Relaxed point defects in SnGe3 (P-4m2)

Each is one defect in a periodic cell, named by the atoms that it adds and removes. Nearby atoms may have rearranged, and its site needn't be the most stable one. Unless it was free, the lattice is the bulk crystal's, which may come from another functional.

Sb in place of one Sn atom (Ge36SbSn11), relaxed in r2SCAN:
48
Lattice="-4.1701 -8.3402 -5.9291 8.3402 -4.1701 -5.9291 -8.3402 8.3402 23.7163" pbc="T T T"
Ge 2.062 -10.438 -8.887
Ge 2.086 -8.341 -7.525
Sn 0.011 -8.346 -5.91
Sb 8.338 -4.17 -5.928
Ge 0.007 -6.253 -4.344
Ge 4.163 -6.264 -4.341
Ge -2.073 -6.273 -2.963
Ge 2.082 -6.261 -2.962
Ge -2.1 -4.18 -1.592
Ge 2.091 -4.179 -1.59
Sn -4.179 -4.176 0.004
Sn -0.002 -4.19 -0.024
Sn 4.168 -4.169 0
Ge -4.167 -6.258 1.589
Ge 0.001 -6.261 1.595
Ge -0.002 -2.123 1.6
Ge 4.18 -2.093 1.59
Ge -2.085 -6.252 2.965
Ge -2.104 -2.073 2.968
Ge 2.101 -2.069 2.965
Ge -6.25 -4.171 4.341
Ge -2.076 -4.169 4.336
Ge -2.083 -0.001 4.349
Ge 2.083 -0.003 4.353
Sn -8.334 -4.17 5.926
Sn -4.166 -4.165 5.922
Sn -0.003 -4.163 5.93
Sn -0.004 -0.001 5.938
Ge -4.169 -2.086 7.509
Ge -0.001 -2.089 7.523
Ge -6.243 -2.064 8.89
Ge -2.098 -2.066 8.892
Ge -2.079 2.09 8.895
Ge -6.262 0.011 10.269
Ge -2.069 0.009 10.269
Sn -4.163 0.02 11.835
Ge -8.351 -2.072 13.45
Ge -0.001 2.088 13.434
Ge -4.175 -2.049 13.459
Ge -4.172 2.089 13.453
Ge -6.259 2.086 14.826
Ge -2.076 2.068 14.818
Ge -10.392 0 16.182
Ge -6.244 4.172 16.195
Ge -2.118 4.172 16.183
Sn -8.329 4.169 17.787
Sn -4.183 4.171 17.814
Ge -6.276 6.238 20.751

Sb in place of one Ge atom (Ge35SbSn12), relaxed in r2SCAN:
48
Lattice="-4.1701 -8.3402 -5.9291 8.3402 -4.1701 -5.9291 -8.3402 8.3402 23.7163" pbc="T T T"
Ge 1.933 -10.425 -8.797
Ge 2.076 -8.31 -7.491
Sn -0.008 -8.342 -5.909
Ge 4.177 -6.26 -4.342
Ge 0.051 -6.249 -4.346
Ge 2.109 -6.256 -2.953
Ge -1.943 -6.252 -2.866
Ge 2.092 -4.171 -1.587
Ge -2.073 -4.139 -1.558
Sn -0.004 -0.144 -0.111
Sn -4.169 -4.174 0.007
Sn 0.017 -4.178 0.012
Ge -4.162 -6.252 1.588
Ge -0.006 -6.257 1.594
Ge -0.001 -2.107 1.608
Ge 4.178 -2.091 1.591
Ge -2.088 -6.254 2.969
Ge -2.095 -2.091 2.968
Ge 2.091 -2.078 2.956
Ge -6.242 -4.172 4.342
Ge -2.081 -4.173 4.34
Ge -2.092 -0.029 4.368
Ge 2.1 -0.026 4.373
Sn -8.319 -4.163 5.94
Sn -4.164 -4.171 5.926
Sn -0.007 -4.163 5.932
Sn -4.18 -0.005 5.942
Sn 0.002 0.008 5.937
Ge -4.176 -2.092 7.512
Ge -0.007 -2.081 7.512
Ge -6.257 -2.086 8.881
Ge -2.095 -2.083 8.88
Ge -2.074 2.096 8.885
Ge -6.29 0.002 10.242
Ge -2.044 0.006 10.24
Sn -4.169 0.143 11.746
Ge -8.389 -2.09 13.424
Sb -4.174 -2.085 13.438
Ge -0.008 2.089 13.439
Ge -4.182 2.106 13.465
Ge -6.277 2.092 14.825
Ge -2.089 2.079 14.809
Ge -10.391 -0.002 16.169
Ge -6.253 4.173 16.198
Ge -2.123 4.165 16.168
Sn -8.332 4.176 17.791
Sn -4.177 4.157 17.789
Ge -6.275 6.245 20.747

One Sn vacancy (Ge36Sn11), relaxed in r2SCAN:
47
Lattice="-4.1701 -8.3402 -5.9291 8.3402 -4.1701 -5.9291 -8.3402 8.3402 23.7163" pbc="T T T"
Ge 4.157 -10.87 -10.33
Ge 2.104 -10.448 -8.895
Ge 1.953 -8.357 -7.497
Sn -0.299 -8.344 -5.983
Sn 4.085 -8.326 -5.91
Ge -0.052 -6.275 -4.359
Ge 4.187 -6.226 -4.321
Ge -2.133 -6.278 -2.956
Ge 2.049 -6.247 -2.988
Ge -2.131 -4.163 -1.567
Ge 1.994 -4.142 -1.614
Sn 4.091 -4.122 -0.029
Sn -0.038 -3.957 0.062
Ge 0.01 -1.645 1.539
Ge -4.165 -6.255 1.608
Ge 0.05 -6.183 1.606
Ge 4.119 -2.053 1.588
Ge -2.042 -6.243 2.969
Ge 2.058 -2.05 2.988
Ge -2.049 -2.045 2.963
Ge -6.256 -4.164 4.327
Ge -2.037 -4.152 4.344
Ge -2.134 0.012 4.379
Ge 2.114 0.005 4.397
Sn -4.16 -4.163 5.903
Sn -0.02 -0.003 5.947
Ge -0.002 -2.106 7.538
Ge -4.179 -2.041 7.455
Ge -6.189 -2.094 8.916
Ge -2.141 -2.12 8.878
Ge -2.107 2.086 8.883
Ge -2.071 -0.032 10.244
Ge -6.191 -0.004 10.284
Sn -4.111 -0.212 11.918
Sn -8.291 -0.016 11.865
Sn -4.139 4.17 11.902
Ge -0.005 2.034 13.365
Ge -8.323 -2.1 13.463
Ge -4.13 2.006 13.463
Ge -6.235 2.063 14.827
Ge -2.028 2.093 14.84
Ge -10.944 -0.017 16.22
Ge -6.081 4.161 16.199
Ge -1.563 4.175 16.251
Sn -8.263 4.124 17.717
Sn -3.886 4.17 17.763
Ge -6.315 6.271 20.716

One interstitial H atom (Ge24HSn8), relaxed in r2SCAN with the lattice free:
33
Lattice="8.3719 -0.0226 5.9517 8.3719 0.0225 -5.9516 0 8.4335 5.9196" pbc="T T T"
Ge 8.318 2.165 -4.408
H 10.463 1.044 -2.238
Ge 6.266 0.016 -1.595
Sn 8.359 4.232 -0.009
Sn 8.379 8.453 -0.016
Ge 4.236 2.142 1.544
Ge 8.383 2.121 1.589
Ge 12.543 2.121 1.589
Ge 4.204 6.325 1.605
Ge 8.36 6.336 1.58
Ge 12.565 6.336 1.58
Ge 2.091 2.445 2.769
Ge 10.463 6.208 2.941
Ge 6.291 2.121 2.984
Ge 10.463 2.084 2.982
Ge 14.635 2.121 2.984
Ge 6.283 6.327 2.981
Ge 14.643 6.327 2.981
Ge 6.28 4.226 4.345
Ge 14.646 4.226 4.345
Ge 6.288 -0.006 4.357
Ge 10.463 0.009 4.368
Ge 10.463 4.159 4.354
Ge 2.091 4.334 4.364
Ge 10.463 8.044 4.585
Sn 4.195 4.209 5.942
Sn 8.36 4.23 5.932
Sn 12.566 4.23 5.932
Sn 4.175 8.43 5.935
Sn 8.296 8.406 5.994
Sn 12.63 8.406 5.994
Ge 8.35 6.303 7.557
Ge 10.463 6.368 8.911

As in place of one Sn atom (AsGe36Sn11), relaxed in r2SCAN:
48
Lattice="-4.1701 -8.3402 -5.9291 8.3402 -4.1701 -5.9291 -8.3402 8.3402 23.7163" pbc="T T T"
Ge 2.071 -10.457 -8.919
Ge 2.071 -8.357 -7.543
Sn -0.012 -8.353 -5.917
Sn 4.149 -8.349 -5.937
Ge 0.01 -6.261 -4.347
Ge 4.158 -6.267 -4.346
Ge -2.093 -6.299 -2.995
Ge 2.083 -6.266 -2.961
Ge -2.114 -4.203 -1.613
Ge 2.081 -4.184 -1.589
Sn -0.016 -4.18 -0.028
Sn 4.162 -4.167 0
Ge -0.003 -2.029 1.509
Ge -4.161 -6.258 1.586
Ge 0.022 -6.256 1.612
Ge 4.186 -2.092 1.593
Ge -2.089 -2.053 2.935
Ge 2.086 -2.047 2.935
Ge -2.075 -6.25 2.964
Ge -6.249 -4.172 4.347
Ge -2.06 -4.152 4.317
Ge -2.09 -0.002 4.346
Ge 2.079 -0.006 4.358
Sn -4.152 -4.157 5.914
Sn 0.002 -4.161 5.931
Sn -0.014 -0.012 5.945
Ge -4.168 -2.082 7.512
Ge -0.016 -2.1 7.545
Ge -6.22 -2.071 8.922
Ge -2.119 -2.077 8.924
Ge -2.07 2.091 8.896
Ge -6.262 0.034 10.257
Ge -2.059 0.014 10.275
Sn -4.16 0.009 11.833
Sn -4.163 4.168 11.865
Ge -4.18 -2.145 13.369
Ge -0.002 2.093 13.43
Ge -8.375 -2.059 13.47
Ge -4.158 2.084 13.471
Ge -6.256 2.085 14.827
Ge -2.058 2.081 14.848
Ge -6.217 4.174 16.198
Ge -10.497 0 16.264
Ge -2.021 4.176 16.266
Sn -8.311 4.167 17.79
Sn -4.155 4.181 17.829
As -0.007 4.17 17.784
Ge -6.305 6.253 20.781

As in place of one Ge atom (AsGe35Sn12), relaxed in r2SCAN:
48
Lattice="-4.1701 -8.3402 -5.9291 8.3402 -4.1701 -5.9291 -8.3402 8.3402 23.7163" pbc="T T T"
Ge 2.037 -10.425 -8.866
Ge 2.102 -8.325 -7.517
Sn 0.011 -8.355 -5.93
Ge 0.017 -6.259 -4.363
Ge 4.165 -6.257 -4.342
Ge 2.084 -6.257 -2.959
Ge -2.042 -6.256 -2.94
Ge -2.092 -4.155 -1.584
Ge 2.088 -4.17 -1.59
Sn 0.002 -8.34 -0.007
Sn -4.168 -4.177 0.012
Sn 0.004 -4.171 -0.007
Sn 4.172 -4.167 -0.008
Sn 0.002 -0.041 -0.025
Ge -4.172 -6.26 1.596
Ge -0.006 -6.256 1.585
Ge -0.002 -2.095 1.606
Ge 4.176 -2.094 1.588
Ge -2.088 -6.254 2.966
Ge -2.097 -2.093 2.966
Ge 2.095 -2.094 2.966
Ge -6.252 -4.172 4.342
Ge -2.087 -4.173 4.34
Ge -2.072 -0.016 4.341
Ge 2.078 -0.017 4.344
Sn -4.17 -4.17 5.927
Sn -0.01 -4.163 5.929
Sn 0.001 0.004 5.936
Ge -4.169 -2.083 7.505
Ge -0.003 -2.084 7.514
Ge -6.255 -2.082 8.878
Ge -2.09 -2.082 8.884
Ge -2.09 2.083 8.901
Ge -6.27 -0.015 10.269
Ge -2.064 -0.011 10.27
Sn -4.169 0.041 11.834
Ge -8.359 -2.081 13.431
As -4.172 -2.086 13.443
Ge 0.001 2.092 13.446
Ge -4.175 2.094 13.465
Ge -6.268 2.094 14.826
Ge -2.078 2.095 14.827
Ge -10.405 0.015 16.196
Ge -6.252 4.176 16.198
Ge -2.1 4.188 16.198
Sn -8.329 4.178 17.792
Sn -4.178 4.165 17.792
Ge -6.265 6.258 20.762

Cr in place of one Sn atom (CrGe36Sn11, net moment 2.5 μB), relaxed in r2SCAN:
48
Lattice="-4.1701 -8.3402 -5.9291 8.3402 -4.1701 -5.9291 -8.3402 8.3402 23.7163" pbc="T T T"
Ge 2.095 -10.427 -8.888
Ge 2.042 -8.34 -7.501
Sn -0.102 -8.34 -5.952
Sn 4.145 -8.332 -5.919
Ge -0.018 -6.262 -4.346
Ge 4.176 -6.242 -4.331
Ge -2.094 -6.255 -2.953
Ge 2.072 -6.25 -2.973
Ge -2.1 -4.161 -1.579
Ge 2.053 -4.158 -1.594
Sn 4.143 -4.156 -0.007
Sn -0.015 -4.086 0.025
Cr 0.004 -0.001 0.004
Ge -4.169 -6.255 1.595
Ge 0.007 -6.226 1.584
Ge 4.15 -2.072 1.587
Ge 0.002 -1.924 1.577
Ge -2.074 -6.253 2.967
Ge -2.074 -2.079 2.971
Ge 2.078 -2.083 2.979
Ge -6.255 -4.167 4.338
Ge -2.073 -4.169 4.348
Ge -2.102 0.003 4.354
Ge 2.093 0.002 4.357
Sn -8.332 -4.169 5.938
Sn -4.168 -4.169 5.925
Sn -0.005 0.002 5.93
Ge -4.173 -2.073 7.5
Ge 0.007 -2.088 7.515
Ge -6.244 -2.093 8.895
Ge -2.091 -2.099 8.88
Ge -2.096 2.086 8.888
Ge -6.233 -0.01 10.275
Ge -2.081 -0.012 10.258
Sn -4.15 -0.085 11.879
Sn -8.322 -0.008 11.86
Ge -4.168 -2.243 13.434
Ge -8.327 -2.096 13.447
Ge -4.163 2.054 13.44
Ge -0.001 2.07 13.425
Ge -6.247 2.078 14.823
Ge -2.075 2.089 14.821
Ge -10.597 -0.004 16.205
Ge -6.202 4.167 16.202
Ge -1.916 4.167 16.214
Sn -8.318 4.157 17.768
Sn -4.072 4.167 17.768
Ge -6.261 6.261 20.734

Cr in place of one Ge atom (CrGe35Sn12, net moment 2.6 μB), relaxed in r2SCAN:
48
Lattice="-4.1701 -8.3402 -5.9291 8.3402 -4.1701 -5.9291 -8.3402 8.3402 23.7163" pbc="T T T"
Ge 2.037 -10.424 -8.903
Ge 2.079 -8.344 -7.512
Sn 4.195 -8.329 -5.952
Sn 0.011 -8.318 -5.898
Ge 0.029 -6.26 -4.267
Ge 4.205 -6.253 -4.345
Cr -2.085 -6.261 -2.951
Ge 2.134 -6.258 -2.967
Ge -2.097 -4.134 -1.668
Ge 2.086 -4.177 -1.577
Sn -0.036 -4.161 -0.032
Ge -4.161 -6.257 1.563
Ge -0.008 -6.258 1.556
Ge 0.021 -2.086 1.576
Ge 4.183 -2.091 1.592
Ge -2.083 -6.255 2.951
Ge -2.057 -2.083 2.957
Ge 2.098 -2.138 2.966
Ge -6.246 -4.172 4.344
Ge -2.083 -4.169 4.333
Ge -2.08 0.003 4.339
Ge 2.092 -0.046 4.266
Sn -4.162 -4.174 5.93
Sn -0.003 -4.17 5.927
Sn -4.162 -0.003 5.931
Sn 0.033 -0.01 5.901
Sn 4.146 -0.015 5.899
Ge -4.166 -2.088 7.521
Ge -0.009 -2.083 7.517
Ge -6.264 -2.085 8.875
Ge -2.086 -2.085 8.909
Ge -2.068 2.078 8.895
Ge -6.257 -0.031 10.269
Ge -2.079 -0.003 10.294
Sn -4.18 -4.133 11.883
Sn -4.181 -0.02 11.871
Ge -4.175 2.087 13.443
Ge -8.388 -2.08 13.451
Ge -4.196 -2.07 13.514
Ge -0.016 2.087 13.454
Ge -6.262 2.084 14.822
Ge -2.098 2.139 14.83
Ge -10.425 0.006 16.231
Ge -6.264 4.174 16.199
Ge -2.09 4.204 16.205
Sn -8.333 4.143 17.82
Sn -4.178 4.176 17.787
Ge -6.282 6.26 20.775

Au in place of one Sn atom (AuGe36Sn11), relaxed in r2SCAN:
48
Lattice="-4.1701 -8.3402 -5.9291 8.3402 -4.1701 -5.9291 -8.3402 8.3402 23.7163" pbc="T T T"
Ge 2.078 -10.424 -8.869
Ge 2.016 -8.335 -7.495
Au -4.15 -8.338 -5.919
Sn -0.149 -8.338 -5.941
Sn 4.124 -8.328 -5.909
Ge -0.031 -6.256 -4.345
Ge 4.18 -6.239 -4.324
Ge 2.065 -6.251 -2.972
Ge -2.103 -6.247 -2.944
Ge -2.111 -4.15 -1.563
Ge 2.046 -4.155 -1.599
Sn -0.014 -4.058 0.026
Sn 4.133 -4.148 -0.011
Ge -4.171 -6.254 1.599
Ge 0.015 -6.216 1.586
Ge 4.145 -2.072 1.589
Ge 0.009 -1.918 1.61
Ge -2.064 -6.25 2.966
Ge -2.074 -2.078 2.987
Ge 2.085 -2.077 2.993
Ge -6.26 -4.17 4.336
Ge -2.071 -4.174 4.356
Ge -2.108 0.006 4.364
Ge 2.096 0.008 4.365
Sn -4.173 -4.173 5.922
Sn -0.006 0.008 5.933
Ge -4.169 -2.067 7.482
Ge 0.011 -2.089 7.507
Ge -6.229 -2.076 8.879
Ge -2.094 -2.1 8.864
Ge -2.098 2.082 8.892
Ge -6.226 -0.014 10.282
Ge -2.08 -0.025 10.254
Sn -4.143 -0.107 11.882
Sn -8.316 -0.011 11.86
Sn -4.16 4.171 11.873
Ge -8.317 -2.098 13.439
Ge -4.156 2.045 13.445
Ge -0.001 2.055 13.405
Ge -4.19 -2.252 13.465
Ge -6.244 2.074 14.82
Ge -2.063 2.081 14.815
Ge -10.615 -0.022 16.155
Ge -6.175 4.164 16.194
Ge -1.886 4.18 16.183
Sn -8.307 4.146 17.751
Sn -4.035 4.163 17.772
Ge -6.265 6.244 20.709

Au in place of one Ge atom (AuGe35Sn12), relaxed in r2SCAN:
48
Lattice="-4.1701 -8.3402 -5.9291 8.3402 -4.1701 -5.9291 -8.3402 8.3402 23.7163" pbc="T T T"
Au 4.169 -10.418 -10.071
Ge 1.979 -10.443 -8.942
Ge 2.053 -8.373 -7.537
Sn 4.162 -8.348 -5.963
Sn -0.003 -8.325 -5.905
Ge 4.213 -6.265 -4.359
Ge 0.098 -6.248 -4.318
Ge 2.157 -6.254 -2.957
Ge -1.985 -6.246 -3.009
Ge -2.063 -4.186 -1.588
Ge 2.089 -4.165 -1.578
Sn 0.008 -4.131 0.014
Ge -4.163 -6.255 1.567
Ge -0.004 -6.258 1.576
Ge 4.18 -2.082 1.596
Ge 0.025 -1.996 1.598
Ge -2.085 -6.258 2.953
Ge -2.065 -2.07 2.967
Ge 2.111 -2.064 2.987
Ge -6.241 -4.173 4.344
Ge -2.079 -4.169 4.328
Ge -2.12 0.016 4.337
Ge 2.116 0.028 4.335
Sn -4.16 -4.173 5.931
Sn 0 0.018 5.887
Sn -4.18 -0.004 5.956
Ge -4.177 -2.094 7.525
Ge 0.001 -2.074 7.474
Ge -6.271 -2.091 8.887
Ge -2.07 -2.079 8.869
Ge -2.069 2.093 8.887
Ge -6.269 -0.017 10.267
Ge -2.068 -0.008 10.258
Sn -4.182 -4.047 11.843
Sn -4.16 -0.117 11.828
Sn -8.35 -0.017 11.861
Sn -4.156 4.126 11.864
Ge -0.041 2.082 13.443
Ge -8.439 -2.082 13.467
Ge -4.187 1.994 13.45
Ge -6.278 2.063 14.815
Ge -2.103 2.065 14.836
Ge -10.42 0.028 16.201
Ge -6.255 4.163 16.182
Ge -2.114 4.178 16.201
Sn -8.33 4.156 17.79
Sn -4.193 4.179 17.8
Ge -6.332 6.259 20.771

Bi in place of one Sn atom (BiGe36Sn11), relaxed in r2SCAN:
48
Lattice="-4.1701 -8.3402 -5.9291 8.3402 -4.1701 -5.9291 -8.3402 8.3402 23.7163" pbc="T T T"
Ge 2.06 -10.427 -8.872
Ge 2.089 -8.333 -7.514
Sn 0.019 -8.34 -5.904
Ge 4.164 -6.264 -4.339
Ge 0.003 -6.246 -4.339
Ge 2.082 -6.258 -2.961
Ge -2.065 -6.258 -2.946
Ge -2.095 -4.168 -1.584
Ge 2.094 -4.176 -1.59
Sn -4.174 -4.175 0.007
Sn 0.001 -4.19 -0.02
Sn 4.169 -4.169 0.001
Ge -4.169 -6.257 1.591
Ge -0.008 -6.261 1.585
Ge 0 -2.169 1.648
Ge 4.177 -2.094 1.591
Ge -2.088 -6.254 2.965
Ge -2.11 -2.082 2.985
Ge 2.107 -2.079 2.983
Ge -6.253 -4.171 4.339
Ge -2.083 -4.176 4.344
Ge -2.081 0 4.354
Ge 2.085 0 4.355
Sn -8.334 -4.171 5.926
Sn -4.172 -4.169 5.923
Sn -0.004 -4.165 5.929
Sn 0.001 0.003 5.937
Ge -4.171 -2.088 7.505
Ge 0.005 -2.085 7.513
Ge -6.256 -2.061 8.873
Ge -2.089 -2.06 8.876
Ge -2.082 2.089 8.895
Ge -6.261 -0.001 10.274
Ge -2.072 0.006 10.268
Sn -4.166 0.018 11.837
Ge -8.341 -2.078 13.441
Ge -4.179 2.088 13.442
Ge -0.003 2.087 13.431
Ge -4.171 -2.005 13.504
Ge -6.258 2.087 14.824
Ge -2.087 2.062 14.802
Ge -10.336 0 16.136
Ge -2.165 4.17 16.135
Ge -6.253 4.171 16.195
Sn -8.335 4.169 17.785
Sn -4.188 4.167 17.805
Ge -6.264 6.232 20.736
Bi -8.338 8.338 23.712

Bi in place of one Ge atom (BiGe35Sn12), relaxed in r2SCAN:
48
Lattice="-4.1701 -8.3402 -5.9291 8.3402 -4.1701 -5.9291 -8.3402 8.3402 23.7163" pbc="T T T"
Ge 2.013 -10.434 -8.896
Ge 2.097 -8.346 -7.546
Sn 0.019 -8.385 -5.964
Sn 4.128 -8.327 -5.891
Ge 0.215 -6.255 -4.473
Ge 4.198 -6.239 -4.328
Bi -2.086 -6.256 -2.967
Ge 2.148 -6.244 -2.935
Ge 2.095 -4.152 -1.585
Ge -2.077 -3.971 -1.446
Sn 0.051 -4.152 0.042
Ge -4.157 -6.256 1.595
Ge 0 -6.252 1.59
Ge 0.01 -2.07 1.611
Ge 4.188 -2.092 1.593
Ge -2.075 -6.245 2.962
Ge -2.071 -2.09 2.974
Ge 2.095 -2.129 2.953
Ge -6.238 -4.177 4.338
Ge -2.08 -4.17 4.344
Ge -2.086 -0.004 4.336
Ge 2.096 -0.2 4.485
Sn -4.164 -4.169 5.931
Sn -0.003 -4.169 5.929
Sn -4.164 -0.001 5.932
Sn -0.041 -0.016 5.967
Ge -4.175 -2.087 7.513
Ge -0.024 -2.103 7.532
Ge -6.257 -2.084 8.885
Ge -2.103 -2.094 8.899
Ge -2.074 2.08 8.897
Ge -6.273 -0.016 10.253
Ge -2.081 -0.011 10.264
Sn -4.187 0.039 11.814
Sn 0.019 0.043 11.822
Sn -4.116 4.157 11.897
Ge -4.379 -2.091 13.303
Ge -8.388 -2.084 13.436
Ge -0.012 2.091 13.45
Ge -4.183 2.069 13.461
Ge -6.274 2.091 14.821
Ge -2.101 2.13 14.81
Ge -10.427 0.002 16.199
Ge -6.238 4.183 16.179
Ge -2.106 4.187 16.182
Sn -0.02 4.123 17.744
Sn -4.175 4.171 17.787
Ge -6.28 6.262 20.753

Pb in place of one Sn atom (Ge36PbSn11), relaxed in r2SCAN:
48
Lattice="-4.1701 -8.3402 -5.9291 8.3402 -4.1701 -5.9291 -8.3402 8.3402 23.7163" pbc="T T T"
Ge 2.083 -10.418 -8.88
Ge 2.086 -8.333 -7.508
Sn 0.005 -8.337 -5.923
Ge -0.002 -6.25 -4.339
Ge 4.173 -6.255 -4.34
Ge 2.086 -6.254 -2.964
Ge -2.076 -6.245 -2.948
Ge -2.082 -4.159 -1.579
Ge 2.087 -4.167 -1.588
Sn -4.167 -4.168 0.003
Sn 0.003 -4.171 0.002
Pb 0 0.001 0.001
Ge -4.173 -6.254 1.587
Ge -0.009 -6.255 1.579
Ge 0.002 -2.122 1.626
Ge 4.166 -2.086 1.588
Ge -2.088 -6.256 2.964
Ge -2.09 -2.092 2.979
Ge 2.092 -2.093 2.981
Ge -6.257 -4.17 4.34
Ge -2.091 -4.177 4.349
Ge -2.084 0.001 4.346
Ge 2.086 0.002 4.343
Sn -4.175 -4.173 5.931
Sn -4.17 0.001 5.93
Sn 0.003 0.004 5.927
Sn 4.17 0 5.928
Ge -4.172 -2.086 7.512
Ge 0.006 -2.082 7.506
Ge -6.264 -2.083 8.88
Ge -2.078 -2.081 8.879
Ge -2.087 2.084 8.893
Ge -6.254 -0.011 10.275
Ge -2.087 -0.003 10.268
Sn -8.34 -0.002 11.857
Sn -4.17 0.001 11.858
Sn -0.005 0 11.857
Ge -8.329 -2.089 13.437
Ge -4.176 2.085 13.436
Ge -0.001 2.084 13.443
Ge -4.166 -2.046 13.484
Ge -6.256 2.085 14.821
Ge -2.092 2.079 14.809
Ge -10.385 -0.001 16.164
Ge -6.263 4.169 16.198
Ge -2.124 4.168 16.162
Sn -4.177 4.166 17.782
Ge -6.245 6.248 20.738

Pb in place of one Ge atom (Ge35PbSn12), relaxed in r2SCAN:
48
Lattice="-4.1701 -8.3402 -5.9291 8.3402 -4.1701 -5.9291 -8.3402 8.3402 23.7163" pbc="T T T"
Ge 2.032 -10.437 -8.914
Ge 2.097 -8.358 -7.544
Sn 0.027 -8.366 -5.957
Sn 4.143 -8.316 -5.898
Ge 0.177 -6.254 -4.443
Ge 4.2 -6.237 -4.321
Pb -2.083 -6.255 -2.965
Ge 2.142 -6.243 -2.949
Ge 2.084 -4.157 -1.581
Ge -2.081 -4.011 -1.475
Sn 0.029 -4.138 0.036
Ge -4.158 -6.253 1.586
Ge 0.004 -6.249 1.574
Ge 0.023 -2.062 1.611
Ge 4.183 -2.085 1.594
Ge -2.068 -6.245 2.952
Ge -2.06 -2.084 2.973
Ge 2.097 -2.117 2.968
Ge -6.249 -4.171 4.339
Ge -2.083 -4.17 4.342
Ge -2.083 0.002 4.34
Ge 2.092 -0.159 4.455
Sn -4.168 -4.172 5.93
Sn -0.002 -4.171 5.929
Sn -4.165 0.004 5.931
Sn -0.023 -0.022 5.963
Ge -4.173 -2.085 7.513
Ge -0.024 -2.102 7.537
Ge -6.259 -2.085 8.882
Ge -2.099 -2.098 8.907
Ge -2.071 2.079 8.896
Ge -6.276 -0.014 10.245
Ge -2.086 -0.009 10.274
Sn -4.199 0.019 11.822
Sn 0.024 0.024 11.829
Sn -4.137 4.146 11.891
Ge -4.334 -2.091 13.333
Ge -8.387 -2.086 13.441
Ge -0.018 2.085 13.449
Ge -4.171 2.062 13.459
Ge -6.264 2.082 14.82
Ge -2.1 2.116 14.825
Ge -10.433 -0.003 16.212
Ge -6.244 4.184 16.174
Ge -2.109 4.184 16.173
Sn -0.033 4.142 17.753
Sn -4.176 4.171 17.784
Ge -6.28 6.26 20.755

Sc in place of one Sn atom (Ge36ScSn11), relaxed in r2SCAN:
48
Lattice="-4.1701 -8.3402 -5.9291 8.3402 -4.1701 -5.9291 -8.3402 8.3402 23.7163" pbc="T T T"
Ge 2.089 -10.396 -8.853
Ge 2.04 -8.32 -7.468
Sn -0.097 -8.328 -5.946
Sn 4.156 -8.327 -5.913
Ge -0.019 -6.249 -4.337
Ge 4.18 -6.237 -4.325
Ge 2.076 -6.242 -2.969
Ge -2.069 -6.207 -2.906
Ge 2.064 -4.15 -1.591
Ge -2.079 -4.123 -1.55
Sn 4.151 -4.158 -0.002
Sn -0.002 -4.062 0.039
Ge -0.017 -6.212 1.547
Ge -4.178 -6.253 1.599
Ge 4.145 -2.071 1.591
Ge 0.014 -2.01 1.694
Ge -2.078 -6.252 2.96
Ge -2.082 -2.108 3.007
Ge 2.095 -2.114 3.022
Ge -6.259 -4.167 4.337
Ge 2.11 0.011 4.35
Ge -2.097 -4.191 4.376
Ge -2.099 0.006 4.36
Sn -4.186 -4.183 5.94
Sn 0.013 0.016 5.914
Ge -4.177 -2.076 7.502
Ge 0.022 -2.073 7.487
Ge -6.287 -2.087 8.85
Ge -2.061 -2.094 8.847
Ge -2.105 2.08 8.893
Ge -6.227 -0.045 10.288
Ge -2.094 -0.023 10.257
Sc -4.179 -4.161 11.859
Sn -4.16 -0.104 11.89
Sn -8.322 -0.014 11.856
Sn -4.165 4.172 11.87
Ge -8.299 -2.12 13.42
Ge -4.184 2.041 13.403
Ge 0 2.055 13.431
Ge -4.151 -2.147 13.558
Ge -6.247 2.074 14.816
Ge -2.113 2.07 14.776
Ge -10.494 -0.011 16.109
Ge -2.02 4.157 16.091
Ge -6.226 4.164 16.194
Sn -4.083 4.152 17.728
Sn -8.331 4.157 17.757
Ge -6.218 6.246 20.698

Sc in place of one Ge atom (Ge35ScSn12), relaxed in r2SCAN:
48
Lattice="-4.1701 -8.3402 -5.9291 8.3402 -4.1701 -5.9291 -8.3402 8.3402 23.7163" pbc="T T T"
Ge 1.991 -10.436 -8.934
Ge 2.087 -8.366 -7.535
Sn 0.036 -8.326 -5.926
Sn 4.178 -8.311 -5.93
Ge 0.173 -6.251 -4.353
Ge 4.237 -6.242 -4.323
Sc -2.08 -6.258 -2.97
Ge 2.183 -6.243 -2.968
Ge 2.081 -4.165 -1.573
Ge -2.083 -4.026 -1.559
Sn -0.011 -4.126 0.006
Ge 0.005 -6.25 1.546
Ge -4.157 -6.256 1.569
Ge 0.05 -2.063 1.602
Ge 4.192 -2.083 1.597
Ge -2.063 -6.246 2.936
Ge -2.028 -2.079 2.963
Ge 2.11 -2.144 2.981
Ge -6.244 -4.166 4.341
Ge -2.079 -4.169 4.334
Ge -2.08 0.006 4.343
Ge 2.092 -0.149 4.375
Sn -4.163 -4.176 5.929
Sn -4.162 0.007 5.93
Sn 0.015 -0.034 5.934
Ge -4.168 -2.085 7.515
Ge -0.033 -2.101 7.542
Ge -6.266 -2.084 8.87
Ge -2.102 -2.097 8.922
Ge -2.061 2.076 8.899
Ge -6.268 -0.034 10.244
Ge -2.082 -0.008 10.298
Sn -4.209 -0.02 11.845
Sn -8.34 -0.002 11.855
Sn -4.172 4.133 11.859
Ge -4.329 -2.09 13.424
Ge -8.434 -2.084 13.451
Ge -4.174 2.063 13.452
Ge -0.038 2.085 13.453
Ge -6.266 2.079 14.818
Ge -2.117 2.145 14.841
Ge -10.437 0 16.242
Ge -6.251 4.188 16.173
Ge -2.109 4.206 16.174
Sn -8.305 4.158 17.789
Sn -4.18 4.173 17.782
Sn -0.049 4.184 17.779
Ge -6.312 6.265 20.771
